Relaxed structures from a DFT study of these cases:
- Al on In's site with added H near the interface of amorphous Al2O3 on bixbyite In2O3(001)
- Al on In's site near the interface of amorphous Al2O3 on bixbyite In2O3(001)

They can include metastable forms and reference structures, such as a clean host or a free molecule. Learned potentials proposed many of the starting structures, and made any amorphous part.

A periodic cell (Al45HIn47O138, charge +2, net moment 1 μB), relaxed in r2SCAN:
231
Lattice="10.1571 0 0 0 10.1571 0 0 0 26.5713" pbc="T T T"
O 9.661 3.198 0.009
O 6.687 4.11 0.077
O 2.109 4.545 0.169
O 3.89 9.353 0.339
In 0.172 4.949 1
In 2.624 7.721 0.969
In 0.203 9.795 1.075
In 7.944 2.71 1.177
In 2.737 2.766 1.178
In 5.291 5.402 1.161
In 7.611 7.716 1.181
In 5.256 0.501 1.304
O 9.312 1.223 2.111
O 1.199 6.406 2.132
O 4.241 3.984 2.2
O 6.323 9.077 2.167
O 3.99 6.749 2.314
O 1.706 9.133 2.431
O 8.806 4.154 2.503
O 6.748 6.285 2.513
O 9.072 8.642 2.489
O 3.656 1.306 2.567
O 6.516 1.72 2.615
O 1.402 3.611 2.61
In 2.672 5.213 3.305
In 7.833 0.115 3.355
In 4.929 2.674 3.749
In 10.01 2.682 3.678
In 0.482 7.732 3.665
In 5.509 7.707 3.662
In 2.641 0.14 4.005
In 7.8 5.229 4.063
O 3.998 8.696 4.745
O 1.336 1.69 4.842
O 6.458 3.671 4.847
O 9.104 6.819 4.827
O 8.748 1.278 4.9
O 3.668 4.126 4.9
O 1.738 6.332 4.874
O 6.787 9.174 4.884
O 1.239 9.091 5.24
O 4.098 1.329 5.299
O 9.237 4.029 5.273
O 6.343 6.463 5.272
In 2.647 2.718 6.227
In 0.164 5.592 6.241
In 2.678 7.749 6.226
In 5.221 9.866 6.201
In 0.115 0.457 6.252
In 7.855 2.727 6.275
In 5.238 4.915 6.252
In 7.775 7.822 6.263
H 5.382 2.009 6.373
O 6.059 1.595 6.943
O 1.239 4.025 7.228
O 4.15 6.471 7.215
O 9.134 9.159 7.286
O 3.668 9.199 7.537
O 1.657 1.269 7.579
O 6.83 4.127 7.574
O 8.736 6.382 7.559
O 4.036 3.666 7.659
O 1.355 6.801 7.655
O 8.915 1.536 7.771
O 6.55 9.062 7.773
Al 7.907 0.063 8.547
In 2.703 5.241 8.465
In 0.468 2.666 8.78
In 5.594 2.742 8.834
In 9.97 7.784 8.781
In 4.916 7.85 8.777
In 2.679 0.175 9.103
In 7.789 5.265 9.105
O 6.889 1.186 9.682
O 9.133 3.681 9.841
O 6.444 6.844 9.807
O 4.045 1.742 9.916
O 1.332 8.768 9.881
O 8.7 9.289 9.883
O 1.72 4.118 9.985
O 3.666 6.402 9.963
O 1.272 1.367 10.35
O 6.403 4.063 10.322
O 9.209 6.457 10.333
O 4.081 9.165 10.303
In 7.84 2.68 11.227
In 5.224 0.523 11.275
In 0.162 4.891 11.317
In 5.268 5.627 11.293
In 2.689 7.826 11.307
In 7.741 7.814 11.278
In 0.137 10.005 11.31
In 2.692 2.689 11.358
O 4.151 4.054 12.161
O 6.3 9.145 12.2
O 1.252 6.445 12.332
O 9.196 1.38 12.356
O 6.431 1.813 12.521
O 8.77 4.118 12.626
O 6.822 6.38 12.589
O 9.112 8.775 12.618
O 4.043 6.894 12.683
O 1.696 9.208 12.652
O 3.641 1.324 12.826
O 1.38 3.666 12.767
In 7.68 0.152 13.418
In 2.748 5.291 13.398
In 4.952 2.772 13.808
In 0.42 7.752 13.807
In 10 2.754 13.934
In 5.512 7.769 13.936
In 7.898 5.328 14.148
In 2.558 0.104 14.273
O 3.914 4.335 14.825
O 8.941 6.999 14.879
O 6.988 8.977 14.853
O 6.729 3.596 15.038
O 4.162 9.095 14.993
O 5.832 1.274 15.125
O 1.077 1.45 15.096
O 8.691 1.151 15.177
O 6.142 6.185 15.248
O 2.119 6.32 15.233
O 9.362 4.187 15.363
O 1.115 8.944 15.431
Al 7.271 2.036 15.769
Al 7.995 8.089 15.927
Al 4.782 0.221 16.045
Al 10.144 0.201 16.098
Al 5.995 4.744 16.207
O 3.362 1.243 16.286
Al 3.098 4.987 16.291
O 1.645 3.928 16.439
Al 1.715 7.363 16.657
Al 1.914 2.139 16.757
Al 0.083 4.806 16.753
O 9.123 9.081 16.905
O 4.636 4.113 17.155
O 0.175 6.536 17.242
O 7.031 7.648 17.337
O 7.448 4.891 17.354
O 0.61 1.122 17.541
O 7.323 2.116 17.535
O 5.642 10.007 17.506
O 3.033 6.263 17.586
O 1.429 8.579 17.984
Al 9.832 8.129 18.326
Al 8.007 3.525 18.411
O 9.783 3.988 18.371
Al 7.437 6.318 18.369
O 2.41 2.827 18.527
Al 5.861 8.453 18.46
Al 4.136 3.24 18.591
Al 6.527 0.886 18.694
O 4.179 8.237 18.945
O 5.928 6.51 19.231
Al 0.718 0.724 19.279
Al 3.796 6.428 19.283
Al 2.566 8.768 19.289
O 5.002 1.848 19.383
O 8.747 6.956 19.421
Al 1.078 3.595 19.473
O 6.821 9.442 19.561
O 9.723 9.522 19.617
O 6.906 3.959 19.709
O 4.183 4.592 19.713
O 2.415 0.292 19.774
O 7.699 1.478 20.02
O 2.184 7.26 20.115
O 0.261 2.187 20.22
Al 5.874 5.298 20.604
Al 8.216 9.879 20.641
O 1.793 4.715 20.654
Al 3.912 1.016 20.761
Al 6.48 2.58 20.896
O 4.367 6.356 21.2
Al 8.464 6.814 21.225
Al 1.511 6.318 21.433
O 3.07 2.425 21.543
Al 3.594 4.222 21.489
Al 9.284 2.301 21.639
O 5.539 1.21 21.717
O 5.413 3.933 21.785
O 7.186 5.755 21.753
O 7.869 8.414 21.787
O 3.707 9.494 21.768
O 9.124 0.561 22.043
O 9.955 6.157 21.954
O 7.761 3.019 22.074
Al 3.959 7.741 22.176
O 0.185 3.387 22.626
O 2.322 7.299 22.739
Al 1.881 2.796 22.929
O 1.456 0.923 22.988
Al 6.831 4.223 23.078
O 2.811 4.455 23.09
Al 2.91 10.132 23.2
Al 6.97 8.332 23.335
Al 10.115 0.051 23.407
Al 9.876 4.977 23.38
Al 5.702 1.164 23.452
O 5.221 7.829 23.48
O 0.059 8.538 23.956
O 6.892 10.032 24.005
O 4.098 0.871 24.141
O 6.175 2.702 24.138
O 8.316 4.708 24.133
O 5.911 5.338 24.263
O 0.846 5.812 24.504
O 7.864 7.333 24.462
Al 1.712 7.597 24.472
O 2.528 9.226 24.619
O 1.729 2.99 24.71
O 9.472 1.026 24.812
Al 2.46 4.772 24.948
Al 4.906 6.676 24.864
O 3.177 6.664 25.265
Al 7.889 0.389 25.399
Al 7.426 5.702 25.362
Al 9.389 7.761 25.397
Al 0.489 2.16 25.604
O 4.286 4.382 25.613
Al 3.231 0.36 25.748
Al 5.521 3.01 25.732
O 6.017 6.807 26.312
O 0.869 8.006 26.305
O 8.563 9.164 26.335
O 6.869 1.343 26.447
O 4.264 1.876 26.487
O 8.787 6.322 26.549
O 1.602 1.056 26.56

A periodic cell (Al45HIn47O138, charge +1), relaxed in r2SCAN:
231
Lattice="10.1571 0 0 0 10.1571 0 0 0 26.5713" pbc="T T T"
O 9.602 3.225 0.003
O 6.488 4.023 0.144
O 1.967 4.531 0.281
O 3.877 9.482 0.366
In 2.679 7.775 0.95
In 7.878 2.699 1.126
In 0.083 4.971 1.075
In 7.596 7.761 1.14
In 0.215 9.837 1.069
In 2.708 2.791 1.235
In 5.292 0.581 1.26
In 5.346 5.436 1.254
O 9.317 1.243 2.114
O 4.203 4.04 2.24
O 1.192 6.442 2.151
O 6.31 9.103 2.155
O 4.005 6.8 2.342
O 1.713 9.175 2.441
O 8.747 4.142 2.498
O 6.788 6.346 2.54
O 9.067 8.663 2.48
O 3.663 1.345 2.571
O 6.509 1.743 2.647
O 1.381 3.629 2.694
In 7.827 0.123 3.331
In 2.655 5.25 3.306
In 9.984 2.67 3.679
In 0.474 7.768 3.655
In 5.513 7.765 3.671
In 4.918 2.687 3.769
In 2.655 0.162 4.009
In 7.795 5.24 4.069
O 6.448 3.688 4.84
O 9.101 6.834 4.837
O 4.004 8.742 4.772
O 8.752 1.262 4.896
O 1.339 1.693 4.857
O 3.652 4.15 4.917
O 1.738 6.361 4.884
O 6.786 9.198 4.886
O 4.111 1.353 5.316
O 9.214 4.028 5.274
O 6.319 6.462 5.269
O 1.222 9.101 5.263
In 2.673 2.714 6.224
In 7.797 2.694 6.232
In 5.218 4.903 6.238
In 0.169 5.586 6.205
In 2.691 7.774 6.213
In 7.73 7.812 6.247
In 5.241 9.983 6.224
In 0.125 0.483 6.257
O 6.466 1.288 7.202
O 1.25 4.042 7.218
O 4.126 6.457 7.22
O 9.053 9.213 7.318
O 8.725 6.378 7.549
O 1.677 1.284 7.59
O 6.806 4.11 7.552
O 1.349 6.816 7.641
O 3.658 9.216 7.55
O 4.034 3.651 7.673
O 9.011 1.618 7.756
O 6.495 8.912 7.762
Al 7.713 0.24 8.251
In 2.694 5.234 8.435
In 5.6 2.669 8.745
In 9.954 7.776 8.701
In 0.459 2.688 8.764
In 4.891 7.837 8.763
In 2.662 0.175 9.094
In 7.751 5.255 9.074
O 6.883 1.183 9.802
O 6.413 6.818 9.838
O 4.044 1.726 9.906
O 9.11 3.712 9.851
O 1.221 8.787 9.881
O 8.518 9.504 9.913
O 1.704 4.13 9.977
O 3.626 6.399 9.956
O 6.358 4.039 10.28
O 9.187 6.52 10.301
O 4.028 9.153 10.321
H 7.877 10.128 10.34
O 1.268 1.378 10.359
In 7.783 2.717 11.245
In 5.166 0.521 11.311
In 2.689 2.695 11.335
In 0.135 4.896 11.292
In 5.224 5.591 11.267
In 7.706 7.736 11.322
In 2.65 7.805 11.291
In 0.167 10.038 11.353
O 4.135 4.029 12.162
O 6.298 9.136 12.181
O 1.219 6.434 12.324
O 9.155 1.376 12.356
O 6.404 1.807 12.566
O 8.744 4.127 12.613
O 6.769 6.332 12.609
O 9.096 8.77 12.576
O 1.347 3.653 12.736
O 4.013 6.87 12.673
O 1.688 9.186 12.659
O 3.619 1.297 12.824
In 7.645 0.135 13.437
In 2.72 5.266 13.385
In 0.394 7.739 13.802
In 4.919 2.727 13.852
In 9.99 2.734 13.917
In 5.486 7.714 13.95
In 7.859 5.292 14.157
In 2.565 0.065 14.292
O 3.804 4.23 14.802
O 8.904 6.985 14.838
O 6.977 8.928 14.855
O 4.158 9.031 14.993
O 1.058 1.412 15.067
O 6.702 3.555 15.077
O 8.676 1.119 15.181
O 5.823 1.205 15.157
O 2.135 6.291 15.23
O 9.327 4.16 15.326
O 6.095 6.125 15.254
O 1.099 8.91 15.428
Al 7.251 1.99 15.784
Al 8.001 8.065 15.946
Al 4.787 0.127 16.079
Al 10.138 0.172 16.09
O 3.353 1.167 16.232
Al 6.031 4.724 16.271
Al 3.054 4.914 16.281
O 1.59 3.863 16.397
Al 1.921 2.089 16.723
Al 0.044 4.762 16.721
Al 1.673 7.286 16.671
O 9.133 9.061 16.914
O 4.626 4.077 17.115
O 0.102 6.498 17.177
O 7.471 4.859 17.389
O 7.068 7.587 17.35
O 0.638 1.071 17.524
O 7.296 2.051 17.545
O 2.848 6.108 17.63
O 5.588 9.886 17.569
O 1.462 8.494 18.014
O 9.766 3.924 18.313
Al 8.002 3.451 18.423
Al 7.599 6.306 18.402
Al 9.862 8.137 18.362
O 2.45 2.776 18.456
Al 4.173 3.193 18.566
Al 5.859 8.282 18.575
Al 6.51 0.803 18.715
O 4.142 7.989 18.962
Al 0.762 0.704 19.271
Al 2.601 8.711 19.346
O 5.009 1.799 19.372
Al 1.099 3.587 19.357
Al 3.364 6.216 19.394
O 6.213 6.584 19.393
O 8.908 6.947 19.447
O 6.82 9.397 19.597
O 9.741 9.536 19.603
O 6.932 3.906 19.72
O 4.289 4.56 19.658
O 2.462 0.263 19.758
O 7.718 1.445 20.024
O 0.308 2.19 20.17
O 1.883 4.874 20.259
O 2.111 7.321 20.295
Al 5.949 5.315 20.601
Al 8.239 9.834 20.659
Al 3.942 1.009 20.776
Al 6.503 2.565 20.919
O 4.3 6.268 21.212
Al 8.577 6.783 21.257
Al 3.701 4.24 21.427
O 3.111 2.475 21.514
Al 9.285 2.272 21.575
Al 1.67 6.167 21.639
O 5.55 1.224 21.735
O 7.317 5.678 21.738
O 5.46 3.944 21.793
O 7.908 8.372 21.8
O 3.748 9.501 21.777
O 9.181 0.538 22.016
O 10.062 6.12 22.007
O 7.774 2.95 22.105
Al 4.002 7.723 22.197
O 0.167 3.393 22.514
O 2.513 4.678 22.704
Al 1.846 2.861 22.828
O 2.41 7.354 22.862
O 1.502 0.979 22.957
Al 6.95 4.238 23.088
Al 2.946 0.002 23.208
Al 6.956 8.297 23.345
Al 0.012 0.083 23.404
Al 9.97 4.96 23.408
Al 5.744 1.191 23.481
O 5.231 7.741 23.495
O 0.124 8.579 23.964
O 6.913 10.025 23.987
O 4.121 0.929 24.131
O 6.181 2.732 24.173
O 8.445 4.673 24.175
O 6.134 5.392 24.179
O 7.962 7.382 24.444
Al 1.769 7.71 24.538
O 1.674 3.158 24.614
O 0.865 5.884 24.573
O 2.513 9.354 24.665
O 9.5 1.062 24.788
Al 4.844 6.369 24.893
Al 2.341 4.878 25.161
O 4.124 4.595 25.329
Al 7.505 5.801 25.262
Al 7.933 0.359 25.383
Al 9.462 7.78 25.401
O 3.146 6.819 25.455
Al 0.479 2.256 25.578
Al 5.284 3.275 25.583
Al 3.242 0.477 25.756
O 6.034 6.744 26.299
O 0.887 8.087 26.343
O 8.619 9.154 26.319
O 4.233 2.012 26.447
O 1.602 1.176 26.54
O 6.956 1.172 26.539
O 8.8 6.345 26.553

A periodic cell (Al45HIn47O138, charge +1), relaxed in r2SCAN:
231
Lattice="10.1571 0 0 0 10.1571 0 0 0 26.5713" pbc="T T T"
O 9.598 3.229 0.003
O 6.484 4.028 0.143
O 1.963 4.534 0.28
O 3.874 9.487 0.365
In 2.674 7.781 0.948
In 7.875 2.702 1.124
In 0.079 4.974 1.075
In 7.595 7.762 1.144
In 0.211 9.842 1.071
In 2.704 2.796 1.238
In 5.29 0.585 1.257
In 5.341 5.44 1.254
O 9.312 1.248 2.117
O 1.187 6.446 2.149
O 4.199 4.044 2.242
O 6.306 9.107 2.153
O 3.998 6.804 2.341
O 1.712 9.177 2.435
O 8.74 4.143 2.5
O 6.782 6.347 2.541
O 9.063 8.669 2.483
O 3.663 1.348 2.576
O 6.505 1.749 2.643
O 1.372 3.634 2.694
In 7.821 0.129 3.332
In 2.647 5.256 3.306
In 9.973 2.681 3.684
In 0.471 7.769 3.654
In 5.501 7.774 3.667
In 4.917 2.689 3.771
In 2.663 0.158 4.007
In 7.782 5.226 4.07
O 1.342 1.698 4.846
O 9.092 6.82 4.818
O 4.003 8.746 4.781
O 8.739 1.276 4.898
O 6.441 3.672 4.863
O 3.643 4.152 4.913
O 1.728 6.362 4.889
O 6.771 9.211 4.884
O 1.232 9.108 5.245
O 4.126 1.362 5.334
O 9.198 4.024 5.292
O 6.303 6.457 5.254
In 0.136 0.491 6.235
In 2.66 2.723 6.218
In 5.202 4.913 6.23
In 0.15 5.598 6.216
In 2.676 7.783 6.217
In 7.723 7.795 6.218
In 5.253 9.992 6.248
In 7.792 2.675 6.264
O 1.233 4.047 7.223
O 4.107 6.461 7.213
O 9.05 9.208 7.2
O 6.465 1.282 7.326
O 8.71 6.384 7.548
O 1.693 1.285 7.585
O 6.79 4.112 7.555
O 1.316 6.843 7.647
O 3.671 9.215 7.555
O 4.001 3.675 7.668
O 9.028 1.585 7.769
O 6.507 8.879 7.75
Al 7.805 0.118 8.259
In 2.66 5.264 8.433
In 5.551 2.708 8.719
In 9.903 7.825 8.729
In 0.463 2.677 8.765
In 4.891 7.825 8.758
In 2.673 0.167 9.093
In 7.769 5.241 9.073
O 6.403 6.782 9.819
O 8.618 9.325 9.798
O 7.001 1.038 9.902
O 4.098 1.718 9.921
O 9.107 3.682 9.864
O 1.278 8.777 9.867
O 1.705 4.128 9.975
O 3.626 6.395 9.957
O 6.355 3.984 10.27
O 9.184 6.467 10.308
O 4.044 9.149 10.328
H 7.518 0.345 10.373
O 1.288 1.373 10.354
In 7.71 7.787 11.242
In 2.685 2.709 11.332
In 7.794 2.763 11.308
In 0.142 4.902 11.291
In 5.232 5.594 11.266
In 2.645 7.81 11.29
In 0.112 10.017 11.271
In 5.081 0.499 11.411
O 4.141 4.035 12.162
O 6.291 9.144 12.191
O 9.155 1.383 12.345
O 1.22 6.442 12.332
O 6.391 1.807 12.563
O 8.758 4.146 12.634
O 6.79 6.359 12.578
O 9.079 8.78 12.566
O 1.665 9.207 12.642
O 1.351 3.662 12.738
O 4.017 6.875 12.668
O 3.597 1.315 12.841
In 7.661 0.134 13.433
In 2.721 5.283 13.389
In 0.379 7.767 13.781
In 4.92 2.745 13.865
In 9.999 2.742 13.925
In 5.502 7.725 13.93
In 7.863 5.323 14.153
In 2.543 0.059 14.293
O 3.801 4.239 14.804
O 8.908 7.006 14.843
O 6.976 8.944 14.861
O 4.162 9.046 14.968
O 1.055 1.419 15.075
O 6.705 3.566 15.071
O 8.675 1.128 15.178
O 5.817 1.221 15.158
O 6.098 6.132 15.241
O 2.146 6.297 15.24
O 9.326 4.173 15.327
O 1.089 8.916 15.427
Al 7.249 2 15.781
Al 7.999 8.08 15.951
Al 4.784 0.132 16.071
Al 10.134 0.181 16.096
O 3.348 1.168 16.233
Al 6.035 4.736 16.266
Al 3.052 4.924 16.285
O 1.59 3.869 16.398
Al 1.921 2.095 16.727
Al 0.043 4.769 16.724
Al 1.669 7.29 16.673
O 9.129 9.073 16.922
O 4.629 4.088 17.113
O 0.099 6.504 17.18
O 7.063 7.59 17.348
O 7.471 4.866 17.388
O 0.636 1.08 17.529
O 7.295 2.059 17.542
O 2.843 6.112 17.638
O 5.585 9.891 17.563
O 1.46 8.501 18.013
O 9.765 3.93 18.315
Al 8.001 3.458 18.422
Al 7.597 6.313 18.402
Al 9.861 8.144 18.366
O 2.452 2.784 18.457
Al 4.175 3.202 18.564
Al 5.855 8.289 18.573
Al 6.507 0.809 18.711
O 4.14 7.996 18.963
Al 0.759 0.711 19.276
Al 2.598 8.717 19.346
O 5.008 1.806 19.37
Al 1.099 3.593 19.358
Al 3.363 6.223 19.398
O 6.21 6.591 19.392
O 8.905 6.954 19.448
O 6.817 9.403 19.593
O 9.741 9.542 19.607
O 6.929 3.913 19.718
O 4.288 4.567 19.659
O 2.46 0.27 19.759
O 7.716 1.451 20.022
O 0.308 2.197 20.173
O 1.883 4.878 20.264
O 2.107 7.327 20.295
Al 5.946 5.321 20.6
Al 8.235 9.841 20.659
Al 3.939 1.015 20.775
Al 6.501 2.571 20.917
O 4.297 6.275 21.212
Al 8.573 6.79 21.258
Al 3.698 4.245 21.427
O 3.108 2.481 21.515
Al 9.283 2.279 21.577
Al 1.667 6.174 21.641
O 5.548 1.229 21.733
O 7.314 5.684 21.738
O 5.457 3.95 21.792
O 7.903 8.379 21.799
O 3.746 9.507 21.778
O 9.176 0.545 22.016
O 10.058 6.126 22.008
O 7.772 2.956 22.104
Al 3.999 7.73 22.198
O 0.164 3.4 22.516
O 2.512 4.684 22.707
Al 1.844 2.867 22.829
O 2.407 7.361 22.863
O 1.498 0.984 22.955
Al 6.945 4.244 23.087
Al 2.943 0.008 23.208
Al 6.952 8.303 23.346
Al 0.009 0.088 23.403
Al 9.965 4.966 23.409
Al 5.74 1.196 23.48
O 5.228 7.747 23.495
O 0.119 8.585 23.963
O 6.91 10.031 23.986
O 4.118 0.935 24.131
O 6.176 2.738 24.172
O 8.44 4.679 24.175
O 6.13 5.398 24.177
O 7.958 7.388 24.444
Al 1.764 7.716 24.539
O 1.672 3.16 24.615
O 0.862 5.888 24.572
O 2.508 9.361 24.665
O 9.498 1.066 24.789
Al 4.84 6.375 24.894
Al 2.338 4.882 25.16
O 4.121 4.6 25.332
Al 7.5 5.807 25.262
Al 7.931 0.363 25.383
Al 9.457 7.785 25.402
O 3.142 6.825 25.454
Al 0.476 2.261 25.579
Al 5.28 3.28 25.584
Al 3.238 0.483 25.756
O 6.03 6.748 26.299
O 0.882 8.091 26.34
O 8.616 9.158 26.321
O 4.229 2.017 26.448
O 1.599 1.181 26.542
O 6.952 1.177 26.536
O 8.796 6.349 26.553

A periodic cell (Al45HIn47O138, charge +3), relaxed in HSE06:
231
Lattice="10.1571 0 0 0 10.1571 0 0 0 26.5713" pbc="T T T"
O 1.576 1.085 0.022
O 9.589 3.155 0.013
O 6.508 3.946 0.218
O 1.949 4.522 0.209
O 3.851 9.441 0.397
In 2.66 7.704 0.87
In 0.068 4.951 0.961
In 0.181 9.78 1.04
In 7.89 2.65 1.137
In 7.576 7.716 1.123
In 2.695 2.795 1.17
In 5.292 5.4 1.15
In 5.283 0.532 1.27
O 9.323 1.19 2.143
O 1.152 6.369 2.128
O 4.172 4.033 2.205
O 6.311 9.073 2.171
O 3.973 6.777 2.311
O 1.664 9.078 2.39
O 8.781 4.113 2.487
O 6.74 6.298 2.506
O 9.036 8.619 2.477
O 3.7 1.315 2.681
O 6.518 1.704 2.657
O 1.422 3.552 2.687
In 7.836 0.095 3.333
In 2.626 5.223 3.252
In 9.999 2.647 3.643
In 0.438 7.695 3.601
In 5.482 7.739 3.616
In 4.959 2.747 3.667
In 2.554 0.062 3.869
In 7.79 5.21 4.004
O 1.431 1.639 4.838
O 9.086 6.789 4.818
O 4.005 8.832 4.754
O 8.784 1.254 4.909
O 6.45 3.673 4.859
O 3.657 4.13 4.887
O 1.744 6.346 4.859
O 6.806 9.183 4.906
O 9.23 4.009 5.249
O 6.298 6.47 5.223
O 1.198 9.07 5.222
O 4.43 1.548 5.567
H 5.053 2.026 6.132
In 0.162 0.473 6.239
In 7.84 2.714 6.24
In 2.593 2.794 6.188
In 5.205 4.944 6.193
In 0.165 5.58 6.167
In 2.683 7.778 6.172
In 7.747 7.764 6.216
In 5.289 9.847 6.258
O 1.224 4.066 7.224
O 4.12 6.479 7.2
O 6.452 1.312 7.347
O 9.075 9.199 7.327
O 6.788 4.138 7.539
O 8.74 6.363 7.535
O 3.666 9.207 7.541
O 1.702 1.316 7.572
O 3.997 3.691 7.631
O 1.359 6.82 7.603
O 9.044 1.625 7.712
O 6.526 8.868 7.746
Al 7.791 0.201 8.168
In 2.683 5.277 8.431
In 5.538 2.788 8.724
In 9.987 7.744 8.672
In 0.468 2.709 8.771
In 4.875 7.828 8.778
In 2.673 0.197 9.079
In 7.764 5.263 9.079
O 6.396 6.797 9.842
O 7.322 0.779 9.937
O 4.178 1.71 9.918
O 9.128 3.737 9.87
O 1.151 8.853 9.85
O 8.341 9.852 9.938
O 1.709 4.171 9.967
O 3.615 6.427 9.959
O 1.335 1.429 10.337
O 6.396 3.972 10.27
O 9.159 6.581 10.287
O 3.989 9.164 10.308
In 2.708 2.76 11.34
In 7.856 2.767 11.331
In 0.156 4.96 11.309
In 5.223 5.614 11.298
In 2.626 7.834 11.312
In 7.643 7.782 11.329
In 0.162 10.134 11.343
In 5.056 0.469 11.449
O 4.154 4.063 12.164
O 6.239 9.127 12.227
O 9.201 1.449 12.402
O 1.208 6.495 12.367
O 6.402 1.804 12.495
O 9.061 8.835 12.485
O 8.777 4.204 12.632
O 6.768 6.344 12.604
O 1.691 9.267 12.59
O 1.372 3.734 12.726
O 4.002 6.887 12.679
O 3.595 1.356 12.826
In 7.644 0.166 13.424
In 2.719 5.325 13.455
In 4.94 2.772 13.842
In 0.337 7.853 13.768
In 10.031 2.824 13.95
In 5.458 7.735 13.993
In 7.872 5.341 14.191
In 2.5 0.142 14.309
O 3.825 4.238 14.811
O 8.916 7.03 14.835
O 6.984 8.946 14.826
O 4.143 9.12 14.938
O 5.823 1.257 15.105
O 1.059 1.567 15.112
O 6.721 3.583 15.055
O 8.656 1.15 15.167
O 0.952 9.146 15.238
O 6.09 6.125 15.26
O 2.241 6.319 15.33
O 9.344 4.207 15.358
Al 7.248 2.019 15.783
Al 8.008 8.111 15.934
Al 4.769 0.203 16.037
Al 10.094 0.256 16.078
O 3.336 1.213 16.239
Al 6.047 4.717 16.28
Al 3.131 4.891 16.328
O 1.622 3.917 16.458
Al 1.909 2.132 16.767
Al 0.045 4.737 16.793
Al 1.775 7.103 16.859
O 9.128 9.087 16.908
O 4.659 4.049 17.149
O 0.151 6.462 17.246
O 7.051 7.608 17.319
O 7.492 4.862 17.39
O 0.623 1.099 17.542
O 7.309 2.095 17.536
O 5.644 9.977 17.485
O 3.033 6.093 17.704
O 1.465 8.498 17.929
Al 9.839 8.156 18.321
O 9.786 3.932 18.397
Al 7.489 6.31 18.39
O 2.433 2.814 18.521
Al 8.017 3.462 18.46
Al 5.88 8.415 18.453
Al 4.16 3.216 18.629
Al 6.513 0.861 18.701
O 4.19 8.178 18.888
O 5.974 6.49 19.235
Al 0.744 0.722 19.289
Al 2.593 8.743 19.263
O 4.994 1.795 19.379
Al 3.82 6.392 19.36
O 8.792 6.982 19.413
Al 1.115 3.583 19.497
O 6.837 9.422 19.537
O 9.753 9.521 19.6
O 6.903 3.91 19.72
O 4.237 4.56 19.746
O 2.436 0.257 19.756
O 7.702 1.46 20.006
O 2.213 7.264 20.121
O 0.291 2.174 20.226
O 1.842 4.721 20.643
Al 5.924 5.276 20.618
Al 8.229 9.867 20.638
Al 3.941 0.995 20.785
Al 6.514 2.561 20.935
O 4.402 6.36 21.198
Al 8.517 6.831 21.228
Al 1.573 6.316 21.447
O 3.099 2.413 21.543
Al 3.645 4.193 21.522
O 5.56 1.214 21.743
Al 9.339 2.283 21.665
O 7.282 5.716 21.692
O 5.463 3.928 21.813
O 7.858 8.411 21.777
O 3.741 9.493 21.789
O 10.018 6.178 21.943
O 9.165 0.539 22.026
O 7.803 2.973 22.1
Al 4.012 7.732 22.219
O 0.236 3.396 22.597
O 2.38 7.29 22.756
Al 1.912 2.796 22.943
O 1.48 0.933 22.976
Al 6.926 4.222 23.09
O 2.829 4.441 23.101
Al 2.937 10.148 23.212
Al 6.929 8.322 23.332
Al 10.153 0.042 23.401
Al 9.966 4.991 23.356
Al 5.714 1.188 23.491
O 5.22 7.747 23.525
O 0.133 8.536 23.94
O 6.881 10.026 23.997
O 8.438 4.711 24.123
O 4.096 0.915 24.155
O 6.171 2.717 24.197
O 6.117 5.38 24.174
O 7.957 7.411 24.412
O 0.9 5.837 24.502
Al 1.762 7.629 24.468
O 2.528 9.28 24.64
O 1.708 2.992 24.72
O 9.481 0.995 24.802
Al 4.861 6.376 24.897
Al 2.422 4.76 25.032
Al 7.512 5.837 25.2
Al 7.904 0.325 25.388
O 3.159 6.788 25.381
Al 9.458 7.776 25.38
Al 0.458 2.164 25.61
O 4.216 4.606 25.588
Al 5.323 3.219 25.65
Al 3.218 0.411 25.762
O 6.068 6.749 26.285
O 0.874 8.041 26.323
O 8.606 9.122 26.326
O 4.226 1.948 26.491
O 8.799 6.33 26.507
O 6.942 1.126 26.564
